Relaxed crystal structures

La2UN2 (P-3m1), relaxed in HSE06:
{"group": "P-3m1", "cell": {"a": 3.58, "c": 9.673}, "sites": [["U", "1a", 0, 0, 0], ["La", "2d", "1/3", "2/3", 0.704], ["N", "2d", "1/3", "2/3", 0.1309]]}

UBe2Si2 (C2/m), relaxed in r2SCAN:
{"group": "C2/m", "cell": {"a": 6.836, "b": 3.876, "c": 6.152, "beta": 101.5}, "sites": [["U", "2a", 0, 0, 0], ["Be", "4i", 0.2723, 0, 0.6372], ["Si", "4i", 0.389, 0, 0.3089]]}

Mg2UN2 (P-3m1), relaxed in r2SCAN:
{"group": "P-3m1", "cell": {"a": 3.42, "c": 6.473}, "sites": [["U", "1a", 0, 0, 0], ["Mg", "2d", "1/3", "2/3", 0.6383], ["N", "2d", "1/3", "2/3", 0.2783]]}
